Relaxed point defects in Hf8N5 (P-4m2)

Each is one defect in a periodic cell, named by the atoms that it adds and removes. Nearby atoms may have rearranged, and its site needn't be the most stable one. Unless it was free, the lattice is the bulk crystal's, which may come from another functional.

Cu in place of one Hf atom (CuHf39N25), relaxed in r2SCAN:
65
Lattice="4.4991 -8.9982 0 8.9982 4.4991 0 -4.4991 -8.9982 9.1537" pbc="T T T"
N 6.73 -6.774 0.012
N 4.492 -4.514 0.01
N 6.754 -2.253 -0.001
N 11.266 -2.279 0.01
N 2.226 -2.22 0.009
N 9.006 0.018 0.018
N 6.77 2.273 0.015
Hf 4.495 -6.782 0.102
Hf 9 -6.752 0.083
Hf 9.011 -2.259 0.097
Hf 4.487 -2.247 0.093
Hf 9 2.29 0.112
N 4.501 -6.777 2.232
N 9.001 -6.753 2.24
Hf 9 -4.513 2.224
N 9.009 -2.266 2.245
N -0.002 -2.222 2.23
N 4.487 -2.236 2.247
Hf 4.498 0.007 2.224
Hf 2.282 -6.831 2.338
Hf 6.719 -6.81 2.333
Hf 11.28 -6.688 2.337
Hf 4.474 -4.486 2.261
Hf 2.218 -2.162 2.341
Hf 6.747 -2.248 2.34
Hf 9.022 -0.013 2.261
Cu 4.498 -8.981 2.926
Hf 4.499 -11.219 4.453
Hf 0.007 -6.764 4.468
Hf 4.5 -6.754 4.463
Hf 9.003 -6.751 4.473
Hf 4.487 -2.24 4.475
N 2.267 -11.233 4.563
N 6.723 -11.217 4.556
N 2.265 -6.778 4.551
N 6.739 -6.77 4.551
Hf 2.225 -4.499 4.625
Hf 6.758 -4.507 4.641
N 6.749 -2.245 4.557
Hf 2.269 -13.49 4.654
Hf 2.229 -9.007 4.703
Hf 6.771 -8.989 4.706
Hf 2.267 -11.254 6.811
Hf 6.726 -11.249 6.788
Hf -2.254 -6.75 6.776
Hf 2.263 -6.746 6.783
Hf 6.741 -6.743 6.791
Hf 4.492 -4.482 6.806
Hf 0.001 -13.497 6.909
N 2.251 -13.504 6.893
Hf 4.494 -13.526 6.896
N -2.251 -8.996 6.888
Hf 0.004 -9.009 6.898
N 2.262 -8.996 6.91
Hf 4.505 -8.985 6.929
N 6.745 -8.997 6.915
N 2.242 -4.499 6.883
Hf 2.231 -13.505 9.049
Hf 6.783 -13.501 9.015
Hf -2.285 -8.993 9.015
N 4.498 -4.496 9.032
N 4.488 -13.506 9.146
N 0.007 -8.996 9.145
Hf 2.262 -8.997 9.056
Hf 6.752 -8.996 9.077

Cu in place of one N atom (CuHf40N24), relaxed in r2SCAN:
65
Lattice="4.4991 -8.9982 0 8.9982 4.4991 0 -4.4991 -8.9982 9.1537" pbc="T T T"
Cu 6.752 -6.741 -0.001
N 11.194 -2.255 0.027
N 4.519 -0.003 0.002
N 9 0.004 0.004
N 6.814 2.256 0.028
N 8.993 4.481 0.013
Hf 4.347 -6.759 0.134
Hf 9.159 -6.737 0.129
Hf 4.498 -2.247 0.092
Hf 8.999 -2.241 0.093
Hf 9.01 2.246 0.111
Hf 4.583 -4.508 2.231
Hf 8.927 -4.498 2.233
N 4.502 -2.25 2.241
N 8.998 -2.248 2.243
Hf 4.416 0.009 2.235
Hf 4.58 -8.993 2.25
N 4.475 -6.75 2.293
N 9.034 -6.743 2.284
N 0.005 -2.252 2.26
Hf 6.746 -2.196 2.322
Hf 9.005 0 2.252
Hf 2.241 -6.76 2.379
Hf 11.267 -6.724 2.381
Hf 2.254 -2.302 2.352
Hf 6.755 -6.75 2.517
Hf 4.504 -11.241 4.488
Hf 0.012 -6.742 4.468
Hf 4.507 -6.748 4.512
Hf 9.005 -6.743 4.499
Hf 4.488 -2.256 4.461
N 6.746 -2.233 4.491
Hf 2.251 -13.483 4.644
N 2.245 -11.24 4.577
N 2.267 -6.748 4.58
N 2.25 -2.267 4.58
Hf 2.248 -8.989 4.685
Hf 6.763 -9.021 4.684
N 6.758 -6.745 4.662
Hf 2.255 -4.505 4.68
Hf 6.749 -4.484 4.664
Hf -2.249 -6.739 6.64
Hf 6.71 -11.258 6.804
Hf 2.24 -11.222 6.776
Hf 6.769 -6.766 6.809
Hf 2.295 -6.742 6.803
Hf 0.009 -13.576 6.92
Hf 4.496 -13.566 6.91
N 2.251 -13.461 6.861
N -2.247 -9.024 6.882
N 2.253 -8.989 6.899
Hf 4.508 -9.006 6.904
N 6.758 -9.004 6.91
Hf -0.006 -8.911 6.919
N 2.258 -4.5 6.904
Hf 4.512 -4.426 6.927
Hf 2.247 -13.334 9.02
Hf -2.239 -9.15 9.039
Hf 2.256 -8.986 9.042
Hf 6.75 -13.496 9.054
N -2.242 -11.309 9.147
N 2.249 -11.182 9.12
Hf 6.747 -9.01 9.059
N -0.014 -13.487 9.153
N 4.51 -13.475 9.151

One interstitial He atom (HeHf32N20), relaxed in r2SCAN with the lattice free:
53
Lattice="-0.0166 -9.0011 -0.0138 -4.5073 4.4782 -9.147 18.0395 -17.9409 18.2753" pbc="T T T"
He -2.934 -3.841 -7.458
Hf -2.236 -2.094 -6.799
Hf -2.261 2.24 -6.813
N 2.238 -8.996 -2.284
Hf -0.015 -4.516 -2.271
N 2.24 -4.495 -2.279
Hf -0.011 0.005 -2.266
Hf 2.272 -9.039 -0.18
Hf 2.259 -4.492 -0.129
N -0.008 -8.977 -0.012
N 2.226 -6.767 0.008
N -0.007 -4.486 -0.012
N 2.241 -2.272 -0.015
Hf 4.497 -11.239 0.063
Hf 4.496 -6.73 0.074
Hf 4.53 -13.48 2.204
N 4.48 -11.235 2.232
Hf 4.467 -8.986 2.213
N 4.53 -6.74 2.24
Hf 6.751 -15.725 2.314
Hf 6.734 -11.238 2.313
Hf 4.487 -11.233 4.467
N 6.741 -11.243 4.546
Hf 4.507 -6.699 4.474
Hf 6.757 -13.479 4.646
Hf 6.756 -8.986 4.647
N 6.756 -6.731 4.551
Hf 6.769 -11.22 6.772
Hf 6.761 -6.734 6.78
N 11.257 -17.955 6.854
Hf 9.009 -13.486 6.876
N 11.26 -13.453 6.867
Hf 9.016 -8.973 6.876
Hf 11.256 -17.96 9.004
Hf 11.269 -13.472 9.011
N 9.008 -17.961 9.105
N 11.265 -15.718 9.116
N 9.024 -13.461 9.127
N 11.262 -11.223 9.136
Hf 13.496 -20.185 9.185
Hf 13.517 -15.702 9.212
N 13.522 -20.202 11.356
Hf 13.524 -17.956 11.361
N 13.511 -15.729 11.371
Hf 13.393 -13.471 11.383
Hf 13.514 -20.198 13.596
Hf 13.512 -15.686 13.596
N 15.774 -20.188 13.69
N 15.768 -15.686 13.684
Hf 15.779 -22.433 13.78
Hf 15.768 -17.929 13.801
Hf 15.786 -20.189 15.918
Hf 15.77 -15.685 15.924

One interstitial Zn atom (Hf40N25Zn), relaxed in r2SCAN with the lattice free:
66
Lattice="0 0 9.2048 9.0407 -4.5203 0 4.5203 9.0407 0" pbc="T T T"
N 4.517 0.008 -0.001
N 9.049 4.512 -0.001
Hf 4.522 -2.26 0.105
Hf 9.034 -2.24 0.083
Hf 9.039 2.245 0.092
Hf 4.526 2.275 0.092
Hf 4.531 6.76 0.083
Hf 0.002 0 2.141
Hf 4.509 0.016 2.249
Hf 9.016 0.017 2.222
Hf 4.55 4.503 2.222
Hf 9.057 4.504 2.249
N 4.523 -2.26 2.257
Hf 6.769 -2.245 2.345
N 9.036 -2.232 2.252
N 9.04 2.25 2.256
Hf 11.299 2.226 2.347
Hf 2.266 2.295 2.347
N 4.525 2.271 2.256
Hf 6.783 2.26 2.34
N 4.53 6.752 2.252
Hf 6.796 6.766 2.345
Hf 4.523 -2.26 4.474
Hf 9.024 -2.056 4.476
Hf 9.015 2.199 4.492
Hf 4.551 2.322 4.492
Hf 4.542 6.577 4.476
N 6.75 -2.232 4.599
Zn 0.002 0 4.597
N 11.275 2.227 4.594
N 2.291 2.293 4.594
N 6.783 2.26 4.597
N 6.815 6.752 4.599
Hf 2.466 0.019 4.718
Hf 6.721 0.028 4.702
Hf 2.262 4.52 4.72
Hf 6.844 4.492 4.702
Hf 11.099 4.501 4.718
Hf 6.748 -2.256 6.846
Hf 11.288 2.247 6.848
Hf 2.277 2.274 6.848
Hf 6.817 6.776 6.846
N 2.291 0.007 6.942
N 6.772 0.003 6.938
Hf 9.027 -0.014 6.945
Hf 6.783 2.26 6.854
N 2.262 4.52 6.937
Hf 4.539 4.534 6.945
N 6.793 4.518 6.938
N 11.275 4.513 6.942
Hf 4.539 0.027 6.971
Hf 9.026 4.493 6.972
Hf 0.002 0 7.053
Hf 2.283 0.009 9.111
Hf 6.768 0.004 9.102
Hf 2.262 4.52 9.089
Hf 6.798 4.517 9.102
Hf 11.283 4.512 9.111
N 6.77 -2.256 9.197
N 0.002 0 9.199
N 9.034 -0.006 9.195
N 11.299 2.248 9.202
N 2.266 2.273 9.202
N 6.783 2.26 9.199
N 4.531 4.526 9.195
N 6.795 6.776 9.197

One interstitial O atom (Hf40N25O), relaxed in r2SCAN with the lattice free:
66
Lattice="0 0 9.1407 9.0024 -4.5012 0 4.5012 9.0024 0" pbc="T T T"
Hf 9.003 -2.259 0.085
Hf 4.503 2.242 0.074
Hf 9.006 2.242 0.085
Hf 4.501 6.745 0.084
Hf 9.007 6.741 0.084
N 9.002 -2.243 2.248
Hf 4.499 -0.006 2.232
Hf 9.005 -0.009 2.243
N 4.503 2.242 2.234
N 9.007 2.226 2.248
Hf 4.507 4.49 2.232
Hf 9.013 4.487 2.235
Hf 13.498 4.498 2.235
N 4.514 6.744 2.235
N 8.994 6.743 2.235
Hf 6.741 -2.257 2.317
Hf 2.261 2.23 2.317
Hf 11.269 2.239 2.317
Hf 6.746 2.255 2.317
Hf 6.754 6.743 2.333
Hf 9 -2.288 4.464
Hf 4.503 2.242 4.473
Hf 9.009 2.271 4.464
Hf 4.501 6.739 4.464
Hf 9.007 6.747 4.464
N 6.765 -2.244 4.557
Hf 2.249 -0.006 4.648
Hf 6.725 -0.004 4.648
O 9.005 -0.009 4.556
N 6.769 2.231 4.555
N 11.244 2.227 4.557
N 2.237 2.253 4.555
Hf 2.281 4.488 4.648
Hf 6.758 4.49 4.648
Hf 11.255 4.493 4.639
N 6.754 6.743 4.556
Hf 6.741 -2.267 6.795
Hf 2.25 2.229 6.795
Hf 6.757 2.256 6.795
Hf 11.268 2.25 6.795
Hf 6.754 6.743 6.779
N 2.253 -0.019 6.877
Hf 4.509 0 6.877
N 6.77 -0.006 6.864
Hf 9.005 -0.009 6.869
N 11.239 -0.011 6.864
Hf 4.498 4.485 6.877
N 6.753 4.504 6.877
Hf 9.007 4.497 6.881
N 11.255 4.493 6.878
Hf 4.5 8.99 6.881
Hf 2.255 -0.006 9.028
Hf 6.754 -0.007 9.027
Hf 2.253 4.491 9.027
Hf 6.752 4.49 9.028
Hf 11.255 4.493 9.038
N 6.755 -2.256 9.127
N 4.499 -0.011 9.122
N 9.005 -0.009 9.126
N 2.249 2.243 9.125
N 6.757 2.241 9.125
N 11.254 2.239 9.127
N 4.508 4.495 9.122
N 9.002 4.497 9.13
N 6.754 6.743 9.126
N 4.506 8.99 9.13

One interstitial H atom (HHf40N25), relaxed in r2SCAN with the lattice free:
66
Lattice="0 0 9.1319 9.0064 -4.5032 0 4.5032 9.0064 0" pbc="T T T"
Hf 9.009 -2.253 0.09
Hf 4.505 2.247 0.092
Hf 9.008 2.245 0.09
Hf 9.009 6.75 0.09
Hf 4.505 6.751 0.09
N 4.507 -2.254 2.242
N 9.01 -2.266 2.246
Hf 4.516 -0.005 2.239
N 4.505 2.247 2.243
N 9.008 2.258 2.246
Hf 4.495 4.499 2.239
Hf 9.005 4.504 2.239
N 4.504 6.748 2.242
Hf 4.509 8.997 2.239
Hf 6.758 -2.265 2.333
Hf 9.009 -0.004 2.252
Hf 2.255 2.238 2.333
Hf 6.756 2.256 2.333
Hf 11.259 2.257 2.333
Hf 6.757 6.75 2.332
Hf 9.009 -2.269 4.481
Hf 4.505 2.247 4.465
Hf 9.008 2.26 4.481
Hf 4.509 6.749 4.467
Hf 9.005 6.752 4.467
N 6.75 -2.262 4.561
Hf 6.744 -0.005 4.64
H 9.009 -0.004 4.561
N 2.26 2.241 4.56
N 6.751 2.254 4.56
N 11.267 2.253 4.561
Hf 2.266 4.5 4.64
N 6.757 6.75 4.561
Hf 2.253 -0.008 4.654
Hf 6.758 4.503 4.654
Hf 11.26 4.499 4.656
Hf 6.748 -2.257 6.788
Hf 2.263 2.248 6.788
Hf 6.748 2.247 6.788
Hf 11.269 2.249 6.788
Hf 6.757 6.75 6.789
Hf 0.002 0.007 6.882
N 2.252 -0.003 6.879
Hf 4.5 -0.008 6.882
N 6.746 -0.005 6.875
Hf 9.009 -0.004 6.869
N 2.264 4.5 6.875
Hf 4.511 4.502 6.882
N 6.759 4.497 6.879
Hf 9.008 4.488 6.882
N 11.26 4.499 6.878
Hf 2.255 -0.004 9.031
Hf 6.76 -0.004 9.031
Hf 2.251 4.499 9.031
Hf 6.756 4.498 9.031
Hf 11.26 4.499 9.029
N 6.757 -2.257 9.127
N 0.003 -0.002 9.127
N 4.507 -0.006 9.125
N 9.009 -0.004 9.126
N 2.255 2.247 9.126
N 6.756 2.247 9.126
N 11.26 2.248 9.127
N 4.503 4.5 9.125
N 9.007 4.497 9.127
N 6.757 6.75 9.126

One interstitial Al atom (AlHf40N25), relaxed in r2SCAN with the lattice free:
66
Lattice="0 0 9.2139 9.0469 -4.5234 0 4.5234 9.0469 0" pbc="T T T"
Hf 4.526 -2.262 0.105
Hf 9.042 -2.241 0.085
Hf 4.53 2.273 0.092
Hf 9.044 2.25 0.092
Hf 4.533 6.764 0.085
Hf 0.002 0 2.134
N 9.044 -2.218 2.242
Hf 4.521 0.013 2.249
Hf 9.024 0.025 2.224
Hf 4.55 4.499 2.224
Hf 9.054 4.511 2.249
N 4.531 6.741 2.242
N 4.526 -2.262 2.262
Hf 6.772 -2.258 2.348
Hf 11.305 2.244 2.348
Hf 2.27 2.279 2.348
N 4.527 2.267 2.258
Hf 6.787 2.262 2.345
N 9.048 2.257 2.258
Hf 6.803 6.781 2.348
Hf 4.526 -2.262 4.49
Hf 9.034 -2.05 4.466
Hf 9.02 2.211 4.499
Hf 4.555 2.313 4.499
Hf 4.541 6.573 4.466
N 6.748 -2.221 4.604
Al 0.002 0 4.601
N 11.27 2.222 4.598
N 2.305 2.301 4.598
N 6.787 2.262 4.601
N 6.827 6.744 4.604
Hf 2.476 0.015 4.737
Hf 6.736 0.029 4.704
Hf 2.264 4.523 4.712
Hf 6.838 4.494 4.704
Hf 11.099 4.508 4.737
Hf 6.77 -2.256 6.855
N 6.782 0.001 6.945
Hf 11.307 2.246 6.855
Hf 2.268 2.277 6.855
Hf 6.787 2.262 6.858
N 2.264 4.523 6.941
N 6.792 4.522 6.945
Hf 6.805 6.779 6.855
N 2.308 0.005 6.961
Hf 4.55 0.025 6.979
Hf 9.036 -0.005 6.954
Hf 4.538 4.528 6.954
Hf 9.024 4.499 6.979
N 11.267 4.518 6.961
Hf 0.002 0 7.069
Hf 2.285 0.007 9.118
Hf 6.776 0.005 9.111
Hf 2.264 4.523 9.098
Hf 6.799 4.519 9.111
Hf 11.29 4.516 9.118
N 6.774 -2.254 9.205
N 0.002 0 9.208
N 4.522 0.006 9.212
N 9.043 -0.004 9.204
N 11.303 2.248 9.211
N 2.272 2.275 9.211
N 6.787 2.262 9.208
N 4.531 4.527 9.204
N 9.053 4.518 9.212
N 6.801 6.777 9.205

One interstitial F atom (FHf40N25, net moment 1.1 μB), relaxed in r2SCAN with the lattice free:
66
Lattice="0 0 9.1757 9.0443 -4.4798 0 4.5262 8.9678 0" pbc="T T T"
N 2.259 2.222 0.034
N 6.794 6.782 0.034
Hf 4.544 -2.221 0.072
Hf 9.027 -2.223 0.072
Hf 4.536 2.27 0.062
Hf 9.049 2.262 0.076
Hf 4.518 6.733 0.062
F 2.264 0.018 2.04
N 4.502 -2.196 2.238
N 9.07 -2.249 2.238
Hf 4.702 0.033 2.247
Hf 8.965 0.023 2.226
N 4.513 2.249 2.234
N 9.049 2.262 2.236
Hf 4.527 4.502 2.207
Hf 9.133 4.5 2.226
Hf 13.395 4.49 2.247
N 4.541 6.754 2.234
Hf 6.786 -2.222 2.336
Hf 11.297 2.182 2.335
Hf 6.801 2.342 2.335
Hf 2.259 2.485 2.326
Hf 6.795 6.518 2.326
Hf 4.541 -2.212 4.482
Hf 9.031 -2.232 4.482
N 2.263 2.232 4.532
Hf 4.545 2.267 4.485
Hf 9.049 2.262 4.473
Hf 4.508 6.736 4.485
N 6.791 6.772 4.532
N 6.786 -2.222 4.58
N 11.287 2.234 4.572
N 6.811 2.29 4.572
Hf 2.264 0.018 4.71
Hf 6.805 0.035 4.655
Hf 11.301 0.007 4.699
Hf 6.797 4.517 4.699
Hf 11.293 4.489 4.655
Hf 6.786 -2.222 6.802
Hf 2.262 2.267 6.787
Hf 6.807 2.269 6.808
Hf 11.291 2.255 6.808
Hf 6.791 6.736 6.787
N 2.264 0.018 6.86
Hf 4.553 0.039 6.879
N 6.802 0.027 6.902
Hf 9.044 -0.017 6.911
N 11.303 0.02 6.899
Hf 4.527 4.502 6.904
N 6.795 4.503 6.899
Hf 9.054 4.541 6.911
N 11.296 4.497 6.902
Hf 13.545 4.484 6.879
Hf 2.264 0.018 8.934
Hf 11.303 0.013 9.048
Hf 6.795 4.51 9.048
N 6.786 -2.222 9.143
Hf 6.776 0.028 9.072
N 4.527 4.502 9.138
Hf 11.322 4.495 9.072
N 0.026 0.01 9.172
N 4.501 0.026 9.172
N 9.027 0.024 9.155
N 11.294 2.238 9.154
N 6.804 2.286 9.154
N 9.071 4.499 9.155
